Relaxed point defects in KNbSe2 (R3m)

Each is one defect in a periodic cell, named by the atoms that it adds and removes. Nearby atoms may have rearranged, and its site needn't be the most stable one. Unless it was free, the lattice is the bulk crystal's, which may come from another functional.

One Nb vacancy (K12Nb11Se24, charge +1), relaxed in r2SCAN+rVV10:
47
Lattice="10.8017 0 0 1.8003 7.2757 8.0369 5.4008 -5.197 8.0369" pbc="T T T"
Se 3.569 -0.055 1.633
Se 7.225 -0.092 1.631
Se 10.79 0.017 1.621
K 3.602 2.101 4.018
K 7.206 2.065 4.013
K 10.812 2.068 4.047
K 5.404 -1.021 4.069
K 9.068 -1.049 4.092
K 12.572 -1.02 4.106
Se 10.809 -2.199 6.429
Se 7.243 -2.052 6.442
Se 14.371 -2.073 6.437
Se 5.395 1.082 6.392
Se 8.95 1.095 6.423
Se 12.648 1.082 6.431
Se 10.806 4.106 6.437
Se 3.634 4.206 6.385
Se 7.143 4.194 6.38
Nb 12.557 -3.256 8.027
Nb 9.044 -3.235 8.017
Nb 5.404 -3.104 8.025
Nb 7.161 0.105 8.024
Nb 14.436 0.078 8.017
Nb 5.386 3.145 8.029
Nb 8.886 3.138 8.022
Nb 12.704 3.139 8.022
Nb 7.19 6.236 8.025
Nb 10.823 6.209 8.027
Nb 3.574 6.255 8.023
Se 10.813 -2.25 9.645
Se 14.368 -2.071 9.61
Se 7.239 -2.05 9.614
Se 12.706 1.105 9.646
Se 10.804 4.108 9.623
Se 5.385 1.069 9.662
Se 8.869 1.136 9.679
Se 3.617 4.214 9.665
Se 7.151 4.201 9.666
K 10.813 -0.016 11.857
K 14.417 -0.056 12.054
K 7.193 -0.002 12.084
K 5.385 3.125 12.075
K 12.616 3.07 12.065
K 9.01 3.16 12.079
Se 10.78 2.01 14.413
Se 14.423 1.993 14.431
Se 7.188 2.099 14.435

One Nb vacancy (K12Nb11Se24, charge -1, atomic moments summing to 1.7 μB), relaxed in r2SCAN+rVV10:
47
Lattice="10.8017 0 0 1.8003 7.2757 8.0369 5.4008 -5.197 8.0369" pbc="T T T"
Se 3.571 -0.055 1.635
Se 7.22 -0.086 1.635
Se 10.792 0.015 1.625
K 3.607 2.103 4.016
K 7.206 2.063 4.012
K 5.399 -1.018 4.069
K 9.058 -1.047 4.105
K 12.564 -1.015 4.115
K 10.799 2.069 4.06
Se 10.801 -2.195 6.423
Se 7.221 -2.061 6.431
Se 14.361 -2.067 6.433
Se 5.405 1.085 6.391
Se 8.966 1.076 6.418
Se 12.648 1.088 6.425
Se 10.808 4.122 6.426
Se 3.638 4.204 6.379
Se 7.16 4.188 6.379
Nb 9.015 -3.228 8.02
Nb 12.554 -3.247 8.024
Nb 5.39 -3.106 8.025
Nb 7.159 0.075 8.026
Nb 14.439 0.088 8.015
Nb 8.917 3.144 8.022
Nb 5.392 3.151 8.029
Nb 12.692 3.156 8.022
Nb 3.584 6.246 8.025
Nb 7.187 6.228 8.026
Nb 10.817 6.214 8.029
Se 10.802 -2.235 9.643
Se 7.216 -2.062 9.628
Se 14.359 -2.066 9.615
Se 12.694 1.105 9.642
Se 10.807 4.122 9.634
Se 5.395 1.072 9.663
Se 8.894 1.116 9.681
Se 3.62 4.209 9.673
Se 7.168 4.192 9.667
K 10.824 -0.023 11.848
K 14.419 -0.047 12.049
K 7.204 -0.005 12.072
K 5.393 3.128 12.079
K 9.018 3.147 12.072
K 12.618 3.066 12.063
Se 10.783 2.01 14.413
Se 14.42 1.997 14.429
Se 7.194 2.092 14.437

One Nb vacancy (K12Nb11Se24, charge -5), relaxed in r2SCAN+rVV10:
47
Lattice="10.8017 0 0 1.8003 7.2757 8.0369 5.4008 -5.197 8.0369" pbc="T T T"
Se 7.216 -0.061 1.636
Se 3.576 -0.032 1.65
Se 10.792 0.003 1.634
K 3.605 2.136 4.003
K 7.21 2.066 4.001
K 5.412 -0.996 4.078
K 9.06 -1.034 4.117
K 12.581 -1.012 4.131
K 10.808 2.047 4.085
Se 7.216 -2.06 6.416
Se 10.804 -2.148 6.4
Se 14.4 -2.077 6.4
Se 5.39 1.085 6.369
Se 8.989 1.062 6.422
Se 12.625 1.074 6.391
Se 10.804 4.129 6.411
Se 3.635 4.199 6.382
Se 7.156 4.18 6.374
Nb 8.992 -3.214 8.017
Nb 12.614 -3.211 8.009
Nb 5.396 -3.116 8.016
Nb 14.452 0.037 8.014
Nb 7.117 0.062 8.023
Nb 5.388 3.141 8.034
Nb 8.925 3.182 8.026
Nb 12.667 3.174 8.021
Nb 3.615 6.233 8.031
Nb 7.167 6.223 8.028
Nb 10.799 6.195 8.027
Se 10.804 -2.188 9.649
Se 7.204 -2.068 9.634
Se 14.397 -2.084 9.638
Se 5.375 1.059 9.684
Se 8.898 1.108 9.701
Se 12.648 1.076 9.652
Se 10.81 4.128 9.651
Se 3.616 4.196 9.684
Se 7.167 4.191 9.683
K 10.811 -0.021 11.861
K 14.401 -0.058 12.035
K 7.198 -0.022 12.052
K 5.398 3.113 12.092
K 12.629 3.064 12.059
K 9.023 3.152 12.068
Se 10.786 2.023 14.404
Se 14.414 2.007 14.425
Se 7.205 2.066 14.433

One Nb vacancy (K12Nb11Se24, charge -2, atomic moments summing to 0.8 μB), relaxed in r2SCAN+rVV10:
47
Lattice="10.8017 0 0 1.8003 7.2757 8.0369 5.4008 -5.197 8.0369" pbc="T T T"
Se 7.214 -0.077 1.639
Se 3.568 -0.039 1.633
Se 10.782 0.004 1.626
K 3.616 2.115 4.012
K 7.208 2.068 4.011
K 9.05 -1.052 4.109
K 5.395 -1.006 4.069
K 12.565 -1.011 4.114
K 10.802 2.058 4.064
Se 10.804 -2.168 6.416
Se 7.214 -2.067 6.423
Se 14.374 -2.07 6.426
Se 5.407 1.085 6.389
Se 8.978 1.072 6.415
Se 12.65 1.082 6.41
Se 10.814 4.113 6.426
Se 3.632 4.205 6.378
Se 7.152 4.191 6.378
Nb 9.006 -3.205 8.022
Nb 12.57 -3.232 8.021
Nb 5.396 -3.117 8.023
Nb 7.16 0.06 8.024
Nb 14.448 0.068 8.017
Nb 8.908 3.142 8.02
Nb 12.696 3.146 8.023
Nb 5.385 3.155 8.029
Nb 3.584 6.242 8.026
Nb 7.185 6.234 8.027
Nb 10.802 6.204 8.029
Se 10.801 -2.205 9.646
Se 7.208 -2.068 9.633
Se 14.373 -2.07 9.621
Se 10.811 4.113 9.635
Se 5.399 1.071 9.666
Se 8.912 1.105 9.675
Se 12.697 1.097 9.659
Se 3.616 4.208 9.678
Se 7.161 4.194 9.671
K 10.828 -0.014 11.859
K 14.429 -0.05 12.05
K 7.206 -0.011 12.062
K 5.387 3.125 12.081
K 9.011 3.139 12.065
K 12.616 3.072 12.069
Se 10.779 2.025 14.417
Se 14.414 2.003 14.426
Se 7.185 2.078 14.436

One Nb vacancy (K12Nb11Se24, charge -4, atomic moments summing to 0.8 μB), relaxed in r2SCAN+rVV10:
47
Lattice="10.8017 0 0 1.8003 7.2757 8.0369 5.4008 -5.197 8.0369" pbc="T T T"
Se 7.214 -0.074 1.633
Se 3.577 -0.039 1.648
Se 10.794 0.007 1.63
K 3.608 2.129 4.005
K 7.207 2.066 3.999
K 5.409 -1.004 4.076
K 9.055 -1.037 4.114
K 12.571 -1.012 4.129
K 10.798 2.051 4.082
Se 10.794 -2.167 6.398
Se 7.216 -2.066 6.419
Se 14.378 -2.065 6.418
Se 5.403 1.091 6.368
Se 8.975 1.058 6.417
Se 12.646 1.08 6.405
Se 10.805 4.129 6.409
Se 3.638 4.2 6.384
Se 7.162 4.18 6.375
Nb 8.988 -3.221 8.019
Nb 12.583 -3.228 8.015
Nb 5.391 -3.109 8.02
Nb 7.115 0.056 8.026
Nb 14.466 0.075 8.016
Nb 5.395 3.14 8.033
Nb 8.931 3.173 8.025
Nb 12.668 3.173 8.021
Nb 3.611 6.238 8.031
Nb 7.169 6.22 8.027
Nb 10.808 6.2 8.028
Se 10.794 -2.193 9.644
Se 7.207 -2.07 9.634
Se 14.377 -2.07 9.627
Se 12.666 1.08 9.636
Se 5.391 1.072 9.691
Se 8.899 1.099 9.693
Se 10.81 4.129 9.651
Se 3.618 4.2 9.681
Se 7.172 4.188 9.68
K 10.816 -0.021 11.852
K 14.404 -0.05 12.039
K 7.207 -0.021 12.06
K 5.4 3.126 12.096
K 9.024 3.144 12.068
K 12.627 3.06 12.054
Se 10.787 2.019 14.406
Se 14.414 2 14.427
Se 7.205 2.075 14.438

One Se vacancy (K12Nb12Se23, charge -2), loosely relaxed in r2SCAN+rVV10:
47
Lattice="10.8017 0 0 1.8003 7.2757 8.0369 5.4008 -5.197 8.0369" pbc="T T T"
Se 3.563 0 1.605
Se 10.785 0.063 1.609
Se 7.16 -0.042 1.653
K 9.022 -1.053 4.039
K 3.604 2.087 4.022
K 7.249 2.052 4.017
K 10.827 2.077 4.038
K 5.296 -1.062 4.084
K 12.621 -1.083 4.069
Se 10.841 -2.132 6.388
Se 7.149 -2.033 6.37
Se 5.423 1.028 6.369
Se 9.04 1.024 6.417
Se 12.679 0.966 6.395
Se 7.218 4.145 6.396
Se 3.594 4.166 6.398
Se 10.818 4.156 6.408
Nb 8.97 -3.112 8.011
Nb 5.303 -2.992 7.978
Nb 10.853 -0.057 8.015
Nb 7.189 0.029 8.03
Nb 14.527 -0.021 8.029
Nb 5.405 3.123 8.016
Nb 9.011 3.121 8.031
Nb 12.612 3.089 8.02
Nb 7.19 6.226 8.021
Nb 3.566 6.264 8.009
Nb 10.765 6.254 8.032
Nb 12.594 -3.204 8.056
Se 7.151 -2.071 9.644
Se 14.347 -2.073 9.62
Se 9.041 1.026 9.643
Se 12.643 1.001 9.645
Se 3.59 4.172 9.641
Se 10.818 4.154 9.649
Se 10.781 -2.114 9.66
Se 5.409 1.082 9.685
Se 7.192 4.156 9.658
K 12.615 3.072 12.048
K 7.229 0.038 12.075
K 10.842 -0.029 12.055
K 14.445 -0.035 12.057
K 9.014 3.132 12.072
K 5.371 3.225 12.14
Se 10.787 2.073 14.428
Se 14.404 2.072 14.417
Se 7.142 2.156 14.429

One Se vacancy (K12Nb12Se23, charge -4), loosely relaxed in r2SCAN+rVV10:
47
Lattice="10.8017 0 0 1.8003 7.2757 8.0369 5.4008 -5.197 8.0369" pbc="T T T"
Se 3.579 0.017 1.647
Se 7.212 0.004 1.664
K 9.112 -0.968 3.937
K 5.43 -1.057 4.03
K 12.598 -1.039 3.973
K 10.819 2.015 3.975
K 3.627 2.068 4.027
K 7.191 2.078 4.066
Se 14.373 -2.052 6.34
Se 7.227 -2.078 6.381
Se 10.816 -2.064 6.403
Se 5.394 1.025 6.417
Se 8.999 1.04 6.402
Se 12.602 1.037 6.399
Se 3.594 4.137 6.392
Se 7.182 4.156 6.421
Se 10.801 4.153 6.387
Nb 12.662 -3.168 8.002
Nb 5.339 -3.052 7.995
Nb 9.013 -3.119 8.024
Nb 7.207 -0.023 8.031
Nb 10.801 0.023 8.028
Nb 14.377 -0.04 8.038
Nb 5.361 3.103 8.035
Nb 9.008 3.121 8.028
Nb 12.608 3.117 8.03
Nb 3.66 6.19 8.017
Nb 7.195 6.269 8.029
Nb 10.728 6.293 7.995
Se 10.839 -2.088 9.643
Se 10.814 4.228 9.649
Se 7.177 -2.124 9.66
Se 14.396 -2.119 9.713
Se 5.391 1.019 9.67
Se 8.998 1.042 9.676
Se 12.591 1.043 9.67
Se 3.574 4.169 9.699
Se 7.183 4.155 9.656
K 7.207 0.011 12.108
K 10.812 0.002 12.095
K 14.405 -0.024 12.073
K 5.44 3.083 12.106
K 8.995 3.129 12.085
K 12.582 3.145 12.063
Se 10.793 2.101 14.428
Se 14.356 2.077 14.375
Se 7.221 2.083 14.529

One Se vacancy (K12Nb12Se23, charge -3, atomic moments summing to 0.9 μB), relaxed in r2SCAN+rVV10:
47
Lattice="10.8017 0 0 1.8003 7.2757 8.0369 5.4008 -5.197 8.0369" pbc="T T T"
Se 3.567 0.024 1.645
Se 7.226 -0.002 1.646
K 9.115 -0.989 3.937
K 5.425 -1.037 4.025
K 12.589 -1.04 3.979
K 10.827 2.008 3.969
K 3.624 2.08 4.031
K 7.208 2.083 4.052
Se 7.24 -2.058 6.375
Se 10.813 -2.071 6.4
Se 14.387 -2.055 6.358
Se 5.4 1.039 6.416
Se 9.004 1.038 6.399
Se 12.597 1.028 6.395
Se 3.579 4.145 6.397
Se 10.794 4.123 6.38
Se 7.179 4.16 6.425
Nb 5.391 -3.057 7.985
Nb 9.008 -3.105 8.03
Nb 12.647 -3.14 8.016
Nb 7.214 -0.003 8.03
Nb 10.797 0.013 8.028
Nb 14.39 -0.016 8.028
Nb 5.364 3.119 8.038
Nb 8.999 3.111 8.031
Nb 12.587 3.098 8.033
Nb 3.607 6.221 8.026
Nb 10.761 6.22 7.997
Nb 7.191 6.26 8.032
Se 7.188 -2.103 9.662
Se 10.832 -2.08 9.656
Se 14.42 -2.112 9.679
Se 5.392 1.033 9.667
Se 9.001 1.039 9.674
Se 12.594 1.024 9.669
Se 3.553 4.172 9.689
Se 7.183 4.16 9.661
Se 10.809 4.185 9.661
K 7.202 0.017 12.105
K 10.807 0.002 12.092
K 14.406 -0.024 12.073
K 5.421 3.101 12.099
K 8.992 3.128 12.093
K 12.591 3.116 12.076
Se 10.787 2.098 14.437
Se 14.377 2.076 14.405
Se 7.198 2.086 14.509

One interstitial K atom (K13Nb12Se24, charge +1), relaxed in r2SCAN+rVV10:
49
Lattice="10.8017 0 0 1.8003 7.2757 8.0369 5.4008 -5.197 8.0369" pbc="T T T"
Se 7.195 -0.054 1.596
Se 3.578 -0.003 1.571
Se 10.814 -0.012 1.558
K 5.318 -1.098 3.986
K 9.119 -1.108 3.993
K 12.606 -1.019 4.018
K 3.563 2.031 4.041
K 10.851 2.035 4.045
K 7.206 1.491 4.23
Se 7.206 -2.035 6.335
Se 7.192 4.15 6.342
Se 10.826 -2.06 6.443
Se 14.377 -2.07 6.426
Se 5.323 1.006 6.438
Se 9.072 1.003 6.44
Se 3.571 4.115 6.402
Se 10.828 4.118 6.406
Se 12.6 1.015 6.458
Nb 5.44 -3.151 7.946
Nb 8.959 -3.111 7.985
Nb 7.189 0.008 8
Nb 5.392 3.125 8.001
Nb 8.991 3.125 7.996
Nb 12.598 3.136 8.032
Nb 3.595 6.229 7.977
Nb 7.187 6.241 7.988
Nb 10.801 6.231 7.989
Nb 12.597 -3.107 8.076
Nb 10.808 -0.004 8.088
Nb 14.387 -0.012 8.081
Se 14.553 -2.179 9.621
Se 7.182 -2.091 9.605
Se 5.427 1.067 9.638
Se 8.956 1.071 9.633
Se 3.608 4.179 9.638
Se 7.193 4.167 9.599
Se 10.784 4.166 9.629
Se 10.671 -2.154 9.655
Se 12.599 1.154 9.681
K 12.651 -1.116 11.339
K 7.21 -0.072 12.007
K 5.443 3.213 12.039
K 8.979 3.204 12.027
K 12.62 3.169 12.084
K 10.395 0.245 12.185
K 14.831 0.307 12.24
Se 7.201 2.039 14.362
Se 10.801 2.121 14.422
Se 14.398 2.158 14.472

One interstitial Nb atom (K12Nb13Se24, charge +1), relaxed in r2SCAN+rVV10:
49
Lattice="10.8017 0 0 1.8003 7.2757 8.0369 5.4008 -5.197 8.0369" pbc="T T T"
Se 7.18 -0.012 1.612
Se 3.415 0.123 1.749
Se 10.916 0.114 1.742
K 9.021 -1.175 3.95
K 5.363 -1.031 4.02
K 7.207 2.026 4.046
K 12.582 -1.085 4.116
K 10.792 2.102 4.09
K 3.577 2.153 4.078
Se 8.985 0.777 6.291
Se 7.155 -2.076 6.392
Se 10.794 -2.147 6.41
Se 14.386 -2.097 6.41
Se 5.357 1.021 6.403
Se 12.588 1.011 6.417
Se 7.183 4.117 6.429
Se 10.767 4.135 6.433
Se 3.579 4.178 6.411
Nb 5.387 -3.103 8.035
Nb 8.94 -3.108 8.034
Nb 12.597 -3.122 8.031
Nb 10.775 -0.084 8.027
Nb 7.161 -0.037 8.022
Nb 14.378 -0.031 8.03
Nb 8.966 2.588 8.024
Nb 5.329 3.088 8.019
Nb 12.617 3.092 8.013
Nb 3.569 6.311 8.026
Nb 6.747 6.486 8.026
Nb 11.189 6.469 8.026
Nb 8.971 5.171 8.052
Se 12.579 1.015 9.639
Se 7.124 4.146 9.63
Se 10.805 4.102 9.614
Se 3.57 4.166 9.644
Se 7.146 -2.06 9.668
Se 10.804 -2.136 9.662
Se 14.375 -2.093 9.67
Se 5.36 1.029 9.655
Se 8.977 0.773 9.761
K 8.964 3.145 11.896
K 12.613 3.063 12.045
K 7.134 -0.003 12.121
K 10.848 -0.038 12.104
K 14.384 -0.026 12.052
K 5.357 3.125 12.054
Se 7.315 2.207 14.318
Se 10.621 2.203 14.306
Se 14.393 2.048 14.464

One interstitial Nb atom (K12Nb13Se24, charge +3), loosely relaxed in r2SCAN+rVV10:
49
Lattice="10.8017 0 0 1.8003 7.2757 8.0369 5.4008 -5.197 8.0369" pbc="T T T"
Se 3.658 0.029 1.622
Se 7.233 0.036 1.59
Se 10.888 -0.025 1.564
K 5.519 -1.058 4.012
K 12.726 -0.998 4.038
K 9.095 -0.916 4.02
K 3.61 2.064 4.034
K 7.375 2.12 4.015
K 10.913 2.055 4.082
Se 3.694 -2.385 6.187
Se 5.517 1.157 6.27
Se 7.367 -2.097 6.356
Se 10.863 -1.943 6.459
Se 12.608 1.04 6.501
Se 9.001 1.098 6.456
Se 3.563 4.094 6.481
Se 10.808 4.146 6.455
Se 7.148 4.155 6.465
Nb 3.861 -0.299 7.578
Nb 5.577 -3.216 7.891
Nb 9.128 -3.083 8.036
Nb 12.642 -3.096 8.012
Nb 7.113 -0.037 7.976
Nb 3.665 6.213 8.027
Nb 7.218 6.248 8.05
Nb 10.841 6.304 7.981
Nb 10.743 0.06 8.132
Nb 5.373 3.09 8.061
Nb 8.945 3.168 8.054
Nb 12.541 3.179 8.13
Se 14.636 -2.384 9.572
Se 7.264 -2.116 9.589
Nb 13.233 -0.312 9.607
Se 5.117 0.884 9.587
Se 8.792 1.023 9.649
Se 10.721 4.367 9.63
Se 3.604 4.158 9.693
Se 7.166 4.161 9.678
Se 10.954 -2.005 9.767
Se 11.855 1.629 10.074
K 5.473 2.874 11.944
K 7.141 -0.107 12.032
K 9.128 3.091 12.018
K 10.641 -0.039 12.261
K 12.691 3.384 12.252
K 14.395 0.031 12.4
Se 7.326 1.971 14.365
Se 10.871 2.104 14.472
Se 14.403 2.12 14.469

One interstitial Nb atom (K12Nb13Se24, charge -1, atomic moments summing to 1.6 μB), loosely relaxed in r2SCAN+rVV10:
49
Lattice="10.8017 0 0 1.8003 7.2757 8.0369 5.4008 -5.197 8.0369" pbc="T T T"
Se 7.156 -0.18 1.564
Se 3.427 0.114 1.707
Se 10.846 0.147 1.719
K 5.306 -1.01 4.039
K 9.001 -1.068 4.068
K 12.525 -0.978 4.137
K 7.163 1.985 4.085
K 3.446 2.148 4.122
K 10.686 2.18 4.068
Se 10.77 -2.299 6.333
Se 3.682 4.296 6.33
Se 7.111 -2.065 6.383
Se 14.305 -2.08 6.417
Se 8.942 0.9 6.392
Se 5.272 1.035 6.387
Se 7.069 4.213 6.371
Se 10.975 4.297 6.354
Se 12.395 1.107 6.484
Nb 12.542 -3.217 8.029
Nb 5.335 -3.075 8.031
Nb 8.92 -3.129 8.021
Nb 10.661 -0.382 8.024
Nb 7.038 -0.025 8.016
Nb 14.286 0.014 8.016
Nb 5.298 3.1 8.018
Nb 12.858 3.34 8.02
Nb 3.554 6.359 8.029
Nb 6.807 6.36 8.02
Nb 11.084 6.413 8.023
Nb 10.33 2.319 8.06
Nb 8.96 4.683 8.075
Se 12.42 1.09 9.574
Se 10.763 -2.303 9.731
Se 14.283 -2.076 9.655
Se 7.107 -2.043 9.662
Se 8.929 0.846 9.673
Se 5.269 1.038 9.659
Se 6.987 4.249 9.707
Se 3.682 4.278 9.729
Se 11.065 4.322 9.72
K 9.015 3.19 11.789
K 10.8 -0.023 11.974
K 7.189 0.116 12.022
K 14.328 -0.058 12.051
K 12.676 2.979 12.051
K 5.323 3.1 12.13
Se 7.275 2.233 14.341
Se 10.625 2.182 14.329
Se 14.358 1.9 14.527

One interstitial Nb atom (K12Nb13Se24, charge -3), relaxed in r2SCAN+rVV10:
49
Lattice="10.8017 0 0 1.8003 7.2757 8.0369 5.4008 -5.197 8.0369" pbc="T T T"
Se 7.239 -0.058 1.648
Se 10.743 0.076 1.727
Se 3.214 0.307 1.909
K 8.988 -1.391 3.913
K 7.286 1.858 3.924
K 12.491 -1.1 4.125
K 10.823 2.09 4.085
K 5.304 -0.802 4.174
K 3.582 2.305 4.159
Se 9.082 0.562 6.133
Se 7.527 3.722 6.164
Se 10.988 4.25 6.258
Se 10.805 -2.276 6.411
Se 7.101 -2.093 6.383
Se 14.368 -2.095 6.416
Se 12.666 0.994 6.372
Se 5.438 1.157 6.441
Se 3.765 4.314 6.44
Nb 9.448 2.544 7.646
Nb 12.672 3.165 7.913
Nb 5.338 -3.112 8.044
Nb 10.834 -0.183 7.961
Nb 7.257 -0.011 7.959
Nb 14.459 0.001 8.014
Nb 5.605 3.305 8.026
Nb 11.018 6.359 7.976
Nb 12.626 -3.196 8.059
Nb 8.862 -3.064 8.073
Nb 8.618 4.929 8.113
Nb 3.554 6.432 8.094
Nb 6.764 6.75 8.335
Se 10.78 4.112 9.482
Se 9.113 0.898 9.603
Se 12.631 1.045 9.579
Se 5.5 1.181 9.606
Se 3.577 4.206 9.627
Se 10.809 -2.139 9.694
Se 7.084 -1.965 9.67
Se 14.372 -2.048 9.676
Se 6.851 4.57 9.929
K 8.897 3.14 11.779
K 14.551 0.019 11.97
K 7.37 0.097 12.028
K 12.584 3.027 11.98
K 11.043 -0.041 12.133
K 5.259 3.101 12.17
Se 7.269 2.193 14.349
Se 10.658 2.212 14.406
Se 14.266 1.908 14.534

One interstitial Nb atom (K12Nb13Se24, charge +2, atomic moments summing to 0.9 μB), relaxed in r2SCAN+rVV10:
49
Lattice="10.8017 0 0 1.8003 7.2757 8.0369 5.4008 -5.197 8.0369" pbc="T T T"
Se 3.667 0.033 1.623
Se 7.243 0.02 1.598
Se 10.895 -0.031 1.57
K 5.526 -1.062 4.013
K 9.11 -0.934 4.029
K 3.605 2.069 4.03
K 7.353 2.122 3.997
K 12.748 -1.002 4.051
K 10.925 2.032 4.099
Se 3.721 -2.397 6.182
Se 5.499 1.147 6.255
Se 7.367 -2.102 6.355
Se 8.968 1.104 6.421
Se 10.812 4.144 6.448
Se 10.89 -1.9 6.5
Se 12.615 1.025 6.543
Se 3.545 4.088 6.484
Se 7.151 4.163 6.452
Nb 3.878 -0.327 7.608
Nb 5.576 -3.226 7.898
Nb 9.126 -3.085 8.028
Nb 12.709 -3.144 8.007
Nb 7.122 -0.023 7.966
Nb 5.371 3.088 8.048
Nb 8.945 3.161 8.044
Nb 3.675 6.205 8.031
Nb 7.225 6.257 8.038
Nb 10.841 6.307 7.975
Nb 12.524 3.168 8.142
Nb 10.676 0.153 8.158
Se 14.646 -2.36 9.594
Se 7.271 -2.11 9.589
Nb 13.107 -0.357 9.553
Se 5.155 0.895 9.571
Se 10.714 4.365 9.625
Se 10.953 -2 9.732
Se 8.755 1.068 9.665
Se 3.606 4.147 9.695
Se 7.163 4.173 9.663
Se 11.873 1.645 10.155
K 5.484 2.868 11.934
K 7.133 -0.109 12.031
K 9.132 3.102 12.018
K 10.623 -0.052 12.266
K 14.407 0.007 12.342
K 12.696 3.435 12.296
Se 7.339 1.967 14.366
Se 14.411 2.098 14.439
Se 10.872 2.106 14.464

One interstitial Nb atom (K12Nb13Se24, charge -2, atomic moments summing to 0.9 μB), loosely relaxed in r2SCAN+rVV10:
49
Lattice="10.8017 0 0 1.8003 7.2757 8.0369 5.4008 -5.197 8.0369" pbc="T T T"
Se 7.247 -0.048 1.668
Se 10.751 0.06 1.702
Se 3.199 0.319 1.886
K 9.006 -1.395 3.903
K 7.314 1.895 3.96
K 12.514 -1.111 4.106
K 10.85 2.066 4.071
K 3.604 2.305 4.129
K 5.313 -0.793 4.172
Se 9.105 0.566 6.139
Se 7.455 3.79 6.227
Se 10.985 4.205 6.269
Se 10.825 -2.256 6.405
Se 7.112 -2.085 6.377
Se 14.383 -2.095 6.416
Se 12.705 0.987 6.363
Se 5.445 1.155 6.441
Se 3.745 4.286 6.437
Nb 9.34 2.573 7.652
Nb 12.678 3.122 7.92
Nb 5.355 -3.107 8.039
Nb 10.886 -0.16 7.954
Nb 7.266 -0.003 7.953
Nb 14.473 0 8.017
Nb 5.543 3.277 8.047
Nb 11.017 6.333 7.975
Nb 12.628 -3.188 8.051
Nb 8.879 -3.036 8.065
Nb 3.549 6.395 8.075
Nb 8.626 4.96 8.17
Nb 6.762 6.794 8.311
Se 10.777 4.064 9.489
Se 9.129 0.889 9.587
Se 12.653 1.032 9.589
Se 5.507 1.158 9.625
Se 3.553 4.197 9.627
Se 10.827 -2.125 9.679
Se 14.388 -2.059 9.669
Se 7.097 -1.958 9.661
Se 6.797 4.603 9.922
K 8.85 3.152 11.762
K 14.548 -0.01 11.994
K 7.366 0.093 12.031
K 12.584 3.018 11.997
K 11.015 -0.02 12.126
K 5.247 3.096 12.169
Se 7.261 2.184 14.35
Se 10.642 2.229 14.39
Se 14.279 1.903 14.543

One interstitial Se atom (K12Nb12Se25, charge +2), relaxed in r2SCAN+rVV10:
49
Lattice="10.8017 0 0 1.8003 7.2757 8.0369 5.4008 -5.197 8.0369" pbc="T T T"
Se 3.854 -0.076 1.561
Se 6.961 -0.049 1.558
Se 1.185 0.31 1.762
Se 9.674 0.295 1.829
K 3.562 1.983 3.958
K 7.258 1.977 3.963
K 5.414 -1.138 4.09
K 10.805 2.143 4.051
K 8.865 -1.246 4.222
K 12.687 -1.198 4.217
Se 5.394 1.016 6.332
Se 3.598 4.074 6.311
Se 7.218 4.057 6.286
Se 10.798 4.128 6.346
Se 10.79 -2.081 6.421
Se 9.017 1.001 6.36
Se 12.578 1.055 6.388
Se 7.146 -2.149 6.514
Se 14.431 -2.115 6.484
Nb 5.408 3.093 7.946
Nb 7.201 6.152 7.853
Nb 9.046 -3.106 8.05
Nb 12.548 -3.075 8.038
Nb 10.789 0.003 8.013
Nb 7.193 0.059 7.989
Nb 14.389 0.059 7.991
Nb 9.003 3.085 7.957
Nb 12.592 3.146 8.004
Nb 3.818 6.067 7.953
Nb 10.594 6.123 7.979
Nb 5.354 -3.022 8.231
Se 5.398 1.076 9.612
Se 8.995 1.055 9.618
Se 12.585 1.074 9.617
Se 3.649 4.099 9.627
Se 7.205 4.121 9.558
Se 10.75 4.116 9.635
Se 10.792 -2.049 9.677
Se 7.251 -1.87 9.683
Se 14.307 -1.88 9.677
K 10.823 -0.008 12.036
K 12.617 3.135 11.987
K 7.214 0.1 12.117
K 14.404 0.074 12.062
K 5.498 3.083 12.073
K 8.936 3.061 12.067
Se 10.823 2.117 14.357
Se 14.387 2.136 14.373
Se 7.198 2.05 14.661

One interstitial Se atom (K12Nb12Se25, charge -2), relaxed in r2SCAN+rVV10:
49
Lattice="10.8017 0 0 1.8003 7.2757 8.0369 5.4008 -5.197 8.0369" pbc="T T T"
Se 7.212 -0.054 1.753
Se 10.781 -0.053 1.752
Se 3.604 0.018 1.752
K 9.019 -1.32 4.069
K 3.594 2.127 4.066
K 7.249 2.129 4.054
K 10.794 2.136 4.058
K 5.75 -0.941 4.235
K 12.293 -0.942 4.233
Se 9.016 0.914 6.311
Se 14.39 -2.199 6.441
Se 5.384 1.03 6.352
Se 12.6 1.018 6.388
Se 3.585 4.18 6.411
Se 7.2 4.163 6.402
Se 10.801 4.175 6.41
Se 7.212 -2.26 6.45
Se 10.799 -2.24 6.471
Nb 7.183 -0.086 7.942
Nb 9.041 3.012 7.949
Nb 10.797 -0.085 7.99
Nb 14.406 -0.066 7.979
Nb 5.39 3.058 7.995
Nb 12.551 3.064 7.996
Nb 5.379 -3.204 8.097
Nb 9.001 -3.182 8.109
Nb 12.604 -3.198 8.114
Nb 10.791 6.14 8.175
Nb 3.609 6.193 8.155
Nb 7.187 6.188 8.154
Se 5.405 0.947 9.53
Se 8.988 0.946 9.579
Se 12.595 0.966 9.61
Se 3.496 4.023 9.586
Se 7.314 3.994 9.558
Se 7.18 -2.104 9.675
Se 10.802 -2.092 9.712
Se 14.404 -2.097 9.684
Se 10.772 3.972 9.71
K 5.429 4.84 11.423
K 7.196 -0.025 12.02
K 14.409 -0.034 12.043
K 10.8 0.069 12.068
K 8.658 2.906 12.127
K 12.944 2.923 12.136
Se 5.395 2.266 12.257
Se 10.807 2.033 14.521
Se 7.186 1.961 14.639
Se 14.399 1.974 14.642
